Hexagonal Sc2ZrN2S2 from first principles

This crystal was derived from Y2ZrN2S2 (P-6m2; itself a randomly generated crystal) by replacing Y by Lu, then replacing Lu by Sc.

How was it computed?
We optimised the atoms and lattice with plane-wave PBE in VASP, keeping the symmetry. We then ran the hybrid HSE06 (VASP) on the result. For comparison we relaxed it with the machine-learned potential PET-OMAD-S.

Computing times, on virtual CPUs of a shared server
Method | k-points | One run
PBE (VASP) | 8×8×2 | 73 s on 1 CPU
r2SCAN (VASP) | 8×8×2 | 4.5 min on 1 CPU
HSE06 (VASP) | 5×5×1 | 5.1 min on 2 CPUs
PET-OMAD-S | n/a | under 1 s on 1 CPU
One run is the wall time to compute the 7-atom cell from scratch, at fixed geometry with those k-points, plus any analysis of its bands, orbitals and charges, which differs between methods.

A machine-learned potential finds that this structure, once disturbed, distorts and gains at least 163 meV per atom. The HSE06 k-mesh misses a band edge, which was reached by a step of 0.48 eV along the PBE bands. The formation energy's elemental references include the S8 molecule.

Where are the atoms?
The crystal is hexagonal (P-6m2). Its primitive cell in extended XYZ format, in Å:
7
Lattice="3.4989 0 0 -1.7494 3.0301 0 0 0 11.3152" pbc="T T T"
N 0 0 0
N 1.749 1.01 5.658
S 0 0 8.329
S 0 0 2.986
Sc 0 2.02 9.892
Sc 0 2.02 1.423
Zr 0 0 5.658

Zr has 3 N at 2.02 and 2 S at 2.67 Å.

What is known of its stability?
At 0 K, PBE finds it unstable, with imaginary vibration at the zone centre (down to 126i cm⁻¹).

What does the calculation predict?
Band gap (eV): PBE gives 0.61, HSE06 gives 1.57
Formation energy (eV/atom): PBE gives −1.401, PET-OMAD-S gives −1.504
Volume per atom (Å³): PBE gives 17.14, PET-OMAD-S gives 16.53
Harmonic-mean electron mass (m_e): PBE gives 0.817
Harmonic-mean hole mass (m_e): PBE gives 0.25
Highest TO phonon at Γ (cm⁻¹): PBE gives 668, PET-OMAD-S gives 696

In PBE the gap is indirect; the valence edge is mainly N p and S p; the conduction edge is mainly Sc d.